Relaxed structures: amorphous SiO2/HfO2 with an oxide layer of 50% Nb and 50% Te

Each slab has the added oxide between SiO2 below and HfO2 above. Learned potentials melted, quenched and relaxed it. DFT then relaxed only its middle, for up to 12 steps.

A slab (Hf24Nb4O114Si24Te4), relaxed in r2SCAN:
170
Lattice="10.5 0 0 0 10.5 0 0 0 30" pbc="T T F"
O 8.882 0.385 5.002
O 0.942 1.291 5.095
O 3.593 0.827 5.229
O 0.524 9.231 5.224
O 6.196 0.616 5.314
O 0.556 6.672 5.456
Si 10.387 0.167 5.582
O 2.601 3.229 5.737
Si 7.65 1.052 5.848
Si 2.325 1.642 5.838
O 7.774 2.646 5.795
O 9.667 4.363 5.953
O 2.803 8.039 5.961
O 5.389 7.23 6.144
Si 1.197 8.036 6.077
Si 4.857 0.524 6.213
O 7.023 5.058 6.218
O 4.294 5.002 6.549
Si 0.125 5.529 6.523
Si 8.195 3.984 6.574
Si 5.708 5.776 6.806
Si 4.173 8.086 6.822
O 4.696 9.592 6.914
Si 2.924 4.26 6.952
O 10.269 0.291 7.192
O 1.544 5.079 7.183
O 7.701 0.554 7.4
O 2.305 1.253 7.441
O 4.858 1.587 7.47
O 9.619 6.216 7.617
O 0.794 8.129 7.675
O 8.791 8.791 8.097
Si 8.999 10.402 8.102
O 8.339 3.732 8.171
Si 3.509 1.893 8.348
O 3.883 7.493 8.315
O 3.242 3.494 8.357
O 5.988 5.991 8.393
Si 9.894 7.629 8.353
Si 4.912 6.788 9.357
O 9.137 0.482 9.586
O 3.718 1.254 9.8
Si 8.582 3.684 9.773
O 9.991 7.321 9.949
O 10.117 3.32 10.14
O 5.481 8.008 10.234
O 7.596 2.486 10.314
O 4.176 5.672 10.263
O 8.361 5.176 10.462
Si 8.002 0.93 10.678
O 6.904 10.219 10.694
O 1.986 4.202 10.812
O 2.296 9.732 10.766
O 1.957 6.817 10.935
Si 2.814 0.755 11.044
O 1.469 1.642 10.977
Si 8.906 6.611 10.995
Si 0.851 3.118 11.167
Si 2.861 5.495 11.197
O 7.748 7.657 11.251
Si 6.497 8.725 11.281
Nb 1.168 8.441 11.527
O 9.988 9.3 11.9
O 8.68 1.056 12.127
O 9.896 6.49 12.314
O 3.647 0.812 12.425
O 0.392 3.188 12.716
O 3.304 5.363 12.75
O 5.936 8.817 12.764
Si 9.457 10.418 12.983
O 1.685 8.385 13.196
O 0.285 0.622 13.577
Si 0.675 2.151 13.947
O 6.056 0.886 14.05
O 8.486 9.761 14.061
Te 3.09 6.644 14.25
Te 9.894 6.885 14.216
Nb 4.299 0.952 14.266
O 2.275 2.147 14.341
O 7.752 7.294 14.351
O 1.188 6.043 14.488
O 9.175 5.199 14.607
Hf 6.635 9.262 14.682
Te 6.555 5.926 14.933
O 4.359 9.795 15.104
O 10.315 2.592 15.225
O 5.473 7.361 15.365
O 3.34 5.291 15.552
O 4.285 2.095 15.904
O 2.559 7.737 16.073
Hf 9.215 3.933 16.21
O 2.165 0.506 16.423
O 7.772 2.414 16.445
Te 2.465 2.353 16.466
O 7.38 5.399 16.563
O 7.036 9.355 16.617
O 0.375 4.565 16.932
Hf 1.788 5.9 16.864
Hf 3.221 9.342 16.918
O 0.378 7.314 17.409
O 4.807 8.767 18.128
Nb 7.521 2.146 18.223
O 8.602 3.91 18.308
O 5.064 6.039 18.288
O 8.455 0.465 18.369
O 8.342 7.266 18.442
O 2.909 2.203 18.469
O 5.964 0.868 18.613
O 2.503 5.571 18.595
O 2.27 9.26 18.572
Hf 6.88 9.43 18.589
O 6.092 3.497 18.705
Hf 6.977 5.616 18.707
Nb 10.084 7.417 19.037
Si 4.815 7.414 19.093
O 10.494 2.176 19.496
Hf 4.696 2.26 19.491
O 10.399 5.609 19.627
O 10.325 9.233 19.579
O 6.313 7.607 19.689
Hf 9.443 0.456 20.228
Hf 9.511 3.88 20.23
O 3.705 7.456 20.285
O 3.601 0.669 20.409
Hf 1.864 2.154 20.434
O 8.051 2.213 20.383
O 3.599 3.762 20.431
O 7.764 5.227 20.499
Hf 1.963 5.599 20.455
Hf 1.915 9.24 20.456
O 7.764 9.684 20.494
O 1.108 7.424 20.651
O 0.97 0.444 21.019
O 1.005 3.895 21.022
O 5.484 2.213 21.513
O 5.435 5.706 21.753
O 5.427 9.225 21.78
O 8.918 0.555 22.204
O 8.925 3.857 22.191
O 8.813 7.451 22.21
Hf 4.479 0.432 22.294
O 2.988 2.202 22.319
Hf 4.489 3.993 22.304
O 3.012 5.71 22.265
Hf 4.558 7.466 22.315
O 3.005 9.2 22.263
Hf 7.398 2.21 22.543
Hf 7.398 5.713 22.542
Hf 7.398 9.211 22.546
O 6.508 0.46 23.168
O 0.483 2.201 23.199
O 6.51 3.961 23.161
O 0.482 5.706 23.202
O 6.507 7.46 23.169
O 0.482 9.204 23.21
Hf 9.92 0.459 23.915
Hf 9.922 3.959 23.902
Hf 9.92 7.459 23.911
O 3.56 0.457 24.088
Hf 2.234 2.206 24.135
O 3.562 3.961 24.087
Hf 2.235 5.707 24.137
O 3.564 7.459 24.099
Hf 2.235 9.204 24.141
O 8.706 2.208 24.262
O 8.704 5.703 24.258
O 8.703 9.205 24.268
O 1.195 0.459 24.984
O 1.195 3.954 24.975
O 1.194 7.453 24.982

A slab (Hf24Nb4O114Si24Te4), relaxed in r2SCAN:
170
Lattice="10.5 0 0 0 10.5 0 0 0 30" pbc="T T F"
O 8.595 2.858 5.23
O 0.786 3.398 5.406
O 10.207 0.818 5.494
O 5.875 2.416 5.551
O 2.65 5.409 5.569
O 3.262 2.797 5.705
Si 10.053 2.413 5.832
O 3.583 8.041 5.778
O 1.741 9.798 5.77
O 4.184 0.282 5.99
Si 7.246 3.088 6.131
Si 2.167 3.931 6.11
Si 4.482 1.883 6.236
O 9.866 8.601 6.189
O 5.073 6.066 6.342
Si 0.245 10.005 6.304
O 7.181 4.684 6.414
Si 3.532 6.531 6.382
O 7.477 7.368 6.38
Si 3.209 9.513 6.366
Si 6.567 6.095 6.917
Si 8.673 8.107 7.213
O 10.048 2.59 7.442
O 7.49 2.323 7.54
O 2.063 4.099 7.744
O 4.572 2.184 7.825
O 2.935 6.519 7.903
O 0.291 10.341 7.895
O 3.147 9.309 7.968
O 8.343 9.506 8.007
Si 8.811 2.454 8.462
O 6.499 6.269 8.538
O 8.938 7.068 8.482
Si 2.335 5.307 8.815
Si 9.527 10.202 8.904
Si 4.872 1.651 9.296
O 4.922 0.035 9.361
O 9.015 1.151 9.387
O 8.794 3.751 9.386
Si 7.676 6.803 9.534
Si 3.7 9.476 9.457
O 0.971 5.717 9.605
O 6.286 2.169 9.89
O 3.392 4.958 10.008
O 4.315 8.17 10.2
O 9.978 9.393 10.198
O 3.713 2.129 10.316
O 7.365 8.221 10.267
O 2.487 10.003 10.399
O 7.834 5.684 10.706
Si 8.568 4.237 10.901
Si 0.558 5.793 11.183
Si 6.754 1.802 11.406
O 7.26 0.252 11.459
O 10.48 7.243 11.547
O 10.006 4.608 11.56
Si 3.39 5.143 11.637
Si 7.295 9.126 11.628
O 7.824 3.022 11.733
Si 10.151 8.808 11.685
Si 4.521 7.948 11.812
Si 3.872 2.164 11.938
O 4.416 6.343 12.044
Si 2.383 10.024 12.028
O 1.892 5.608 12.08
O 5.419 1.838 12.328
O 5.951 8.547 12.345
O 3.611 3.708 12.356
O 8.705 8.909 12.443
O 0.839 9.652 12.423
O 2.871 1.007 12.533
O 3.365 8.829 12.557
Te 9.05 2.083 14.8
O 3.64 5.542 14.769
O 0.546 2.012 15.091
O 6.879 2.119 15.119
Te 1.832 5.608 15.135
O 9.445 6.481 15.135
O 1.476 7.563 15.14
O 9.13 3.902 15.193
O 5.965 5.037 15.7
Te 6.336 6.82 15.973
Te 10.252 7.917 15.96
O 2.962 2.932 16.404
O 8.822 1.254 16.491
Nb 1.342 2.121 16.789
Hf 4.179 4.631 16.828
Nb 6.893 1.934 16.943
O 2.316 5.559 16.926
Hf 9.086 4.92 17.005
O 7.76 6.59 17.158
O 1.04 0.344 17.349
O 5.415 3.123 17.449
O 0.275 3.582 17.422
O 5.073 6.814 17.384
O 5.966 0.324 17.512
O 0.045 6.825 17.45
O 7.88 3.535 17.573
O 4.097 4.835 18.93
O 1.825 2.036 19.064
O 9.445 5.173 19.113
O 6.955 8.877 19.103
O 9.728 8.901 19.149
O 6.939 1.747 19.212
O 1.718 8.777 19.192
O 4.508 8.95 19.227
Hf 0.53 0.035 19.314
O 9.785 1.763 19.299
O 4.408 1.687 19.362
O 1.472 5.31 19.419
O 6.61 5.327 19.373
Hf 5.798 7.198 19.399
Nb 5.803 10.493 19.447
Hf 5.736 3.505 19.513
Hf 0.533 7.133 19.517
Hf 0.448 3.563 19.575
Nb 3.082 1.828 20.664
Hf 8.389 1.785 20.72
Hf 3.05 5.279 20.679
Hf 8.209 5.303 20.716
Hf 3.111 8.824 20.679
Hf 8.407 8.839 20.67
O 2.009 0.188 20.816
O 7.164 0.033 20.898
O 7.247 7.144 20.891
O 1.998 3.453 21.044
O 7.229 3.505 20.96
O 4.51 6.969 20.974
O 2.024 7.091 20.994
O 9.752 7.052 21.1
O 9.741 0.021 21.162
O 4.509 0.061 21.153
O 4.476 3.525 21.154
O 9.722 3.578 21.186
O 3.353 1.794 22.81
O 8.603 1.8 22.804
O 3.349 5.297 22.808
O 8.598 5.299 22.805
O 3.352 8.797 22.811
O 8.601 8.791 22.807
O 0.629 1.792 23.006
O 5.881 1.794 22.997
O 0.627 5.294 23.01
O 5.876 5.294 22.998
O 0.629 8.788 23.009
O 5.878 8.794 22.998
Hf 4.762 0.044 23.292
Hf 10.016 0.041 23.291
Hf 4.763 3.543 23.288
Hf 10.014 3.543 23.291
Hf 4.762 7.044 23.287
Hf 10.012 7.041 23.297
Hf 2.1 1.791 24.395
Hf 7.35 1.794 24.387
Hf 2.101 5.291 24.396
Hf 7.347 5.293 24.389
Hf 2.1 8.79 24.398
Hf 7.347 8.792 24.39
O 0.951 0.04 24.82
O 3.393 0.046 24.767
O 6.201 0.044 24.815
O 8.642 0.046 24.758
O 0.951 3.542 24.822
O 3.393 3.543 24.761
O 6.2 3.543 24.815
O 8.641 3.546 24.76
O 0.953 7.041 24.828
O 3.396 7.044 24.764
O 6.2 7.044 24.813
O 8.642 7.043 24.769

A slab (Hf24Nb4O114Si24Te4), relaxed in r2SCAN:
170
Lattice="10.5 0 0 0 10.5 0 0 0 30" pbc="T T F"
O 2.804 2.815 5.337
O 8.186 3.61 5.318
O 4.209 0.537 5.548
O 5.684 2.677 5.484
O 9.304 6.249 5.574
O 7.726 0.898 5.702
O 0.268 4.088 5.658
O 0.856 7.983 5.759
Si 4.201 2.12 5.91
Si 7.235 2.443 5.993
Si 9.264 4.665 5.991
O 8.827 8.846 6.001
O 6.186 9.282 5.98
O 3.549 8.567 6.068
Si 1.425 3.113 6.228
Si 9.853 7.605 6.311
Si 4.667 9.713 6.368
Si 7.643 9.903 6.394
O 0.707 1.694 6.622
Si 2.077 8.446 6.743
O 1.689 9.894 7.348
O 4.124 2.274 7.516
O 8.797 4.752 7.546
O 7.365 2.613 7.615
O 1.978 3.761 7.614
Si 0.971 0.713 7.905
O 10.065 7.369 7.937
O 2.145 7.383 7.976
O 4.688 10.034 7.957
O 7.71 10.076 8.004
Si 2.926 2.761 8.483
Si 7.881 3.848 8.533
O 10.11 0.345 8.668
O 1.993 1.491 8.912
Si 0.854 7.152 8.94
Si 8.695 10.304 9.224
O 6.583 4.477 9.313
O 4.831 7.95 9.486
Si 4.555 9.545 9.47
O 3.536 3.454 9.744
O 8.883 3.451 9.817
O 1.015 5.813 9.843
O 8.838 8.903 10.011
O 0.931 8.322 10.102
O 3.146 9.829 10.168
O 8.026 0.84 10.271
O 5.691 10.296 10.308
Si 6.242 4.771 10.898
Si 4.711 7.245 10.928
O 3.283 6.501 11.041
O 6.034 6.348 11.062
Te 1.424 9.829 11.173
Si 6.877 0.255 11.271
Si 3.528 3.49 11.344
Si 1.845 5.804 11.276
Si 8.844 3.577 11.463
O 4.94 4.168 11.637
Si 8.891 8.77 11.64
O 7.406 4.2 11.824
O 2.2 4.294 11.775
O 3.591 2.042 12.043
O 8.882 7.195 12.024
O 9.844 4.694 12.091
O 4.806 8.334 12.106
O 7.544 9.548 12.142
O 6.243 1.403 12.2
O 10.229 9.472 12.205
O 9.112 2.202 12.308
O 0.98 6.541 12.431
Si 9.928 6.178 12.745
O 2.295 9.032 12.661
Si 4.827 1.495 12.962
Si 3.847 9.007 13.198
O 4.284 0.046 13.46
Te 9.598 1.91 14.209
O 5.035 2.276 14.342
O 9.59 6.275 14.346
O 4.045 8.221 14.564
O 8.72 0.357 14.726
O 8.495 3.161 14.977
Te 7.898 6.678 15.276
O 2.175 6.908 15.53
O 5.971 10.441 15.719
Nb 4.474 1.159 15.836
O 2.828 2.39 15.777
O 8.376 8.263 16.124
O 3.175 10.199 16.219
O 0.121 3.968 16.348
Nb 3.381 8.356 16.371
O 8.11 5.428 16.596
Hf 7.707 10.298 16.55
Te 1.004 6.305 16.88
Nb 1.647 3.054 17.021
O 8.075 1.613 17.134
Hf 8.737 3.448 17.17
O 4.929 8.144 17.23
O 5.143 1.892 17.302
O 0.622 1.525 17.358
O 2.202 5.014 17.498
O 1.858 7.856 17.816
O 7.071 10.02 18.541
O 7.441 3.82 18.733
O 2.166 2.747 18.858
O 9.882 3.054 18.937
O 9.967 7.04 19
O 7.095 6.782 19.057
O 4.592 10.258 19.131
O 9.813 10.327 19.078
O 1.79 10.372 19.128
O 4.556 6.659 19.213
Hf 5.701 1.477 19.266
O 4.824 3.346 19.316
Hf 5.798 8.419 19.308
Nb 0.646 1.462 19.437
Hf 0.543 8.663 19.389
Hf 5.951 5.101 19.523
O 7.342 1.562 20.422
Hf 8.615 3.447 20.542
O 2.138 5.023 20.494
Hf 8.601 6.772 20.513
Hf 8.392 10.289 20.539
Hf 3.204 3.355 20.597
O 2.072 8.361 20.644
Hf 3.221 10.252 20.616
Hf 3.202 6.639 20.674
O 7.306 8.618 20.728
O 1.967 1.569 20.918
O 4.554 1.46 21.007
O 9.854 1.552 21.003
O 7.285 5.041 20.96
O 9.761 5.049 21.039
O 4.595 8.559 21.033
O 4.604 5.031 21.142
O 9.833 8.598 21.059
O 3.431 3.284 22.706
O 8.682 3.292 22.709
O 3.436 6.79 22.705
O 8.684 6.788 22.711
O 3.434 10.295 22.709
O 8.685 10.288 22.71
O 0.71 3.289 22.905
O 5.96 3.287 22.903
O 0.712 6.787 22.899
O 5.962 6.79 22.907
O 0.712 10.288 22.907
O 5.964 10.289 22.9
Hf 4.845 1.537 23.193
Hf 10.098 1.538 23.193
Hf 4.849 5.038 23.189
Hf 10.096 5.038 23.194
Hf 4.85 8.54 23.191
Hf 10.098 8.537 23.194
Hf 2.183 3.287 24.293
Hf 7.431 3.287 24.293
Hf 2.184 6.787 24.288
Hf 7.434 6.787 24.296
Hf 2.184 10.288 24.295
Hf 7.433 10.288 24.293
O 1.035 1.539 24.721
O 3.477 1.54 24.669
O 6.284 1.537 24.72
O 8.725 1.54 24.664
O 1.037 5.041 24.719
O 3.478 5.037 24.659
O 6.286 5.038 24.718
O 8.727 5.04 24.669
O 1.037 8.535 24.72
O 3.478 8.54 24.661
O 6.287 8.542 24.721
O 8.728 8.538 24.667

A slab (Hf24Nb4O114Si24Te4), relaxed in r2SCAN:
170
Lattice="10.5 0 0 0 10.5 0 0 0 30" pbc="T T F"
O 7.322 1.73 5.389
O 6.641 9.567 5.469
O 9.236 10.458 5.498
O 0.609 8.67 5.614
O 7.77 4.581 5.707
O 7.495 7.1 5.655
Si 7.697 0.242 5.941
O 1.306 0.767 5.858
O 10.034 6.24 5.92
O 2.22 6.694 6.114
O 4.83 7.526 6.057
Si 6.352 8.117 6.201
Si 0.179 10.134 6.152
O 3.028 2.708 6.328
Si 7.357 3.101 6.296
Si 8.454 5.959 6.297
O 4.219 4.967 6.417
Si 0.727 7.261 6.415
Si 3.73 6.478 6.681
O 5.844 3.1 6.913
Si 1.938 1.7 7.03
Si 4.263 3.494 7.084
O 8.655 2.882 7.224
O 7.672 0.173 7.575
O 0.671 2.4 7.831
O 6.643 8.289 7.784
O 0.143 10.117 7.783
O 8.443 6.073 7.93
O 0.541 7.594 8.015
O 2.887 0.908 8.116
O 3.634 6.554 8.279
Si 9.725 2.888 8.412
Si 7.491 9.409 8.584
O 3.903 3.24 8.676
Si 0.024 8.908 8.863
O 10.012 4.357 9.046
O 8.907 8.801 9.011
Si 3.838 1.695 9.226
Si 8.905 5.517 9.316
O 2.777 8.844 9.436
O 5.378 1.166 9.476
Si 3.149 7.353 9.625
O 8.952 2.155 9.681
O 6.632 9.469 9.936
O 7.48 5.14 10.021
O 1.97 6.313 10.224
O 9.592 6.539 10.35
O 0.423 9.248 10.4
Si 6.106 0.279 10.637
O 3.334 1.683 10.792
O 4.319 7.143 10.838
O 0.804 1.314 11.051
Si 8.274 2.211 11.159
O 1.1 3.974 11.271
O 7.461 0.837 11.364
Si 1.674 5.476 11.538
Si 0.94 10.265 11.498
O 7.09 3.24 11.602
Si 7.134 4.843 11.566
O 5.046 10.415 11.813
Si 3.626 0.66 12.013
Si 0.559 2.631 11.963
Si 9.494 6.506 11.952
O 9.453 2.575 12.232
O 5.765 5.415 12.178
Si 4.397 6.278 12.165
O 2.42 10.085 12.156
O 3.069 5.365 12.396
O 8.405 5.396 12.447
O 8.861 7.948 12.411
O 0.509 6.215 12.459
O 10.426 10.113 12.796
O 1.307 2.548 13.405
O 3.791 1.421 13.457
O 4.436 7.171 13.6
Nb 9.442 8.959 13.876
Te 5.285 8.552 14.539
Nb 2.648 2.284 14.724
O 9.679 7.147 14.65
O 8.063 9.854 14.82
O 2.953 3.957 15.31
O 0.346 9.192 15.255
O 6.533 7.508 15.506
O 7.22 4.889 15.609
O 1.399 1.462 15.845
Te 8.853 4.033 15.777
O 1.503 6.041 15.887
O 4.158 8.726 15.996
Te 0.21 7.314 16.298
O 3.943 1.647 16.356
O 4.723 5.404 16.601
O 9.412 0.788 16.744
Te 7.748 10.392 16.749
Hf 0.875 10.381 16.837
O 9.523 5.395 16.922
Nb 6.308 6.129 16.918
Hf 2.835 5.072 17.052
O 1.767 8.562 17.117
O 8.415 3.038 17.278
O 8.479 8.802 17.428
O 2.47 0.153 18.131
Hf 3.602 8.657 18.054
Nb 3.914 1.731 18.155
O 2.742 3.413 18.186
O 5.641 7.498 18.218
O 2.997 6.66 18.337
O 5.409 2.82 18.435
O 7.106 5.264 18.415
O 0.199 3.434 18.617
O 4.912 10.408 18.584
O 7.7 0.69 18.83
Hf 9.402 1.842 18.829
O 0.203 6.787 18.804
O 10.491 10.347 18.759
Hf 9.334 5.029 19.018
Hf 9.376 8.398 19.3
O 8.34 3.332 19.851
O 8.454 6.65 19.898
O 2.636 8.707 19.914
O 2.754 1.674 20.095
Hf 1.627 3.431 20.148
Hf 6.372 3.492 20.053
Hf 1.74 6.789 20.149
Hf 6.472 7.042 20.115
Hf 6.266 10.361 20.117
O 7.699 8.908 20.176
Hf 1.566 10.473 20.15
O 2.662 5.079 20.391
O 0.123 1.649 20.569
O 0.116 5.064 20.649
O 5.596 5.247 20.625
O 5.642 1.703 20.709
O 5.281 8.626 20.668
O 0.219 8.718 20.711
O 1.367 3.428 22.299
O 6.615 3.433 22.292
O 1.369 6.934 22.298
O 6.617 6.93 22.29
O 1.369 10.43 22.302
O 6.618 10.431 22.292
O 4.086 3.431 22.484
O 9.341 3.433 22.491
O 4.091 6.932 22.491
O 9.339 6.934 22.486
O 4.09 10.434 22.485
O 9.343 10.431 22.492
Hf 5.206 1.683 22.771
Hf 10.458 1.682 22.784
Hf 5.204 5.181 22.773
Hf 10.454 5.185 22.777
Hf 5.207 8.683 22.771
Hf 10.458 8.682 22.782
Hf 2.62 3.43 23.881
Hf 7.867 3.431 23.878
Hf 2.62 6.931 23.882
Hf 7.867 6.931 23.877
Hf 2.625 10.431 23.883
Hf 7.87 10.43 23.878
O 6.574 1.684 24.245
O 1.322 5.186 24.25
O 6.57 5.182 24.249
O 6.574 8.683 24.246
O 1.326 1.683 24.259
O 3.77 1.682 24.3
O 9.015 1.681 24.304
O 3.764 5.178 24.302
O 9.012 5.184 24.301
O 1.328 8.681 24.257
O 3.77 8.685 24.301
O 9.016 8.679 24.305

A slab (Hf24Nb4O114Si24Te4), relaxed in r2SCAN:
170
Lattice="10.5 0 0 0 10.5 0 0 0 30" pbc="T T F"
O 2.17 0.05 5.297
O 4.675 0.869 5.323
O 9.89 1.242 5.257
O 7.197 1.579 5.5
O 4.207 8.718 5.659
O 5.341 3.475 5.778
Si 0.76 0.581 5.95
Si 3.661 10.243 5.927
Si 5.706 1.906 6.042
O 4.379 6.017 6.036
O 2.787 3.875 6.139
Si 8.631 1.666 6.25
Si 4.265 4.461 6.492
Si 4.683 7.5 6.649
O 0.191 9.733 6.657
O 8.65 3.185 6.839
O 0.354 4.46 6.807
O 1.183 1.843 6.875
O 6.298 7.531 6.911
Si 1.56 3.396 7.086
O 8.454 5.859 7.214
Si 9.352 4.511 7.443
O 8.646 0.603 7.492
O 3.704 10.429 7.552
O 5.608 1.663 7.659
Si 7.62 7.162 7.798
O 8.622 8.437 7.795
Si 9.533 9.768 7.799
O 3.813 7.754 8.005
O 4.452 4.374 8.116
Si 4.726 0.668 8.582
O 2.054 3.38 8.632
O 9.582 4.357 9.039
Si 3.19 4.452 9.169
O 6.949 6.66 9.192
O 2.547 5.952 9.318
O 10.106 9.872 9.299
O 5.81 10.115 9.293
Si 3.014 7.506 9.365
O 1.82 8.575 9.515
O 3.861 1.226 9.809
Si 0.842 9.629 10.295
O 1.458 0.627 10.551
O 3.829 4.116 10.578
Si 9.253 4.493 10.598
O 4.031 7.805 10.627
Si 6.734 9.897 10.628
O 7.591 8.519 10.725
Si 7.309 6.904 10.756
O 7.649 0.69 10.899
O 8.236 3.299 10.931
O 8.591 5.942 11.016
Si 2.938 0.946 11.118
O 0.182 4.349 11.348
O 5.809 2.451 11.363
Si 7.38 2.133 11.622
O 0.478 8.983 11.718
Si 4.474 3.262 11.77
O 6.077 6.578 11.81
O 5.731 9.74 11.931
O 3.172 10.073 11.984
O 3.302 2.163 12.125
Te 4.295 8.608 12.325
O 0.99 6.526 12.552
Si 0.502 4.996 12.8
O 4.888 4.323 12.898
Si 0.42 7.984 12.991
O 7.748 2.074 13.172
Si 5.688 5.708 13.223
O 9.412 7.86 13.474
O 1.662 4.222 13.62
O 9.639 4.812 13.624
O 7.145 5.385 13.763
O 4.699 6.545 14.172
O 1.391 8.499 14.227
O 8.131 10.291 14.541
O 6.492 8.062 14.55
Si 8.411 4.959 14.662
Nb 7.797 1.573 15.04
Hf 8.388 8.401 15.066
O 1.582 1.748 15.427
Nb 1.642 3.587 15.433
O 8.004 3.577 15.383
O 6.044 1.419 15.694
O 8.769 6.123 15.742
Nb 5.4 7.504 15.964
Nb 1.564 8.141 16.13
O 0.063 4 16.215
O 3.318 7.305 16.217
O 4.896 9.441 16.229
O 9.147 1.394 16.312
O 2.97 4.365 16.432
O 0.762 6.562 16.406
O 9.974 8.911 16.382
O 5.768 5.755 16.49
Hf 0.452 0.85 16.941
O 7.321 8.23 16.952
O 1.985 9.926 16.967
Te 4.857 0.598 17.053
Hf 9.771 5.357 17.551
Te 6.474 4.291 17.707
Hf 3.174 5.847 17.879
O 6.363 0.582 18.189
O 1.103 2.142 18.177
O 7.769 5.54 18.177
Hf 8.844 8.62 18.159
O 4.668 7.176 18.433
O 1.848 7.912 18.376
O 4.693 4.455 18.514
O 1.197 5.164 18.494
O 10.069 10.302 18.558
O 9.846 7.042 18.812
O 4.222 10.078 18.916
O 9.502 3.76 19.028
Te 2.394 9.617 19.238
O 6.767 3.569 19.642
Hf 1.08 3.433 19.703
O 7.996 9.387 19.834
O 2.929 2.982 20.02
O 2.909 5.95 19.994
Hf 6.232 0.039 20.148
Hf 1.03 6.883 20.179
Hf 4.536 7.142 20.42
Hf 9.602 0.009 20.503
O 7.964 1.297 20.539
Hf 4.718 3.552 20.465
Hf 8.497 3.182 20.597
O 2.808 8.387 20.633
O 10.49 1.926 20.846
O 0.203 8.78 20.879
O 5.599 8.806 20.948
O 5.396 1.707 20.95
O 0.387 5.152 20.969
O 5.404 5.392 21.019
O 4.146 0.027 22.6
O 9.396 0.025 22.594
O 4.155 3.521 22.599
O 9.406 3.514 22.595
O 4.148 7.03 22.603
O 9.4 7.024 22.596
O 1.424 0.025 22.794
O 6.674 0.023 22.796
O 1.433 3.522 22.788
O 6.683 3.522 22.788
O 1.426 7.024 22.795
O 6.675 7.025 22.797
Hf 0.312 1.774 23.08
Hf 5.562 1.774 23.083
Hf 0.317 5.27 23.079
Hf 5.566 5.271 23.084
Hf 0.311 8.775 23.081
Hf 5.559 8.775 23.088
Hf 2.895 0.025 24.185
Hf 8.147 0.023 24.181
Hf 2.899 3.522 24.182
Hf 8.15 3.519 24.179
Hf 2.897 7.024 24.185
Hf 8.15 7.022 24.181
O 9.444 5.268 24.547
O 1.748 1.777 24.609
O 4.19 1.774 24.557
O 7 1.775 24.609
O 9.44 1.769 24.554
O 1.753 5.271 24.608
O 4.194 5.273 24.553
O 7.005 5.27 24.608
O 1.748 8.774 24.608
O 4.188 8.779 24.561
O 7 8.773 24.611
O 9.44 8.774 24.551
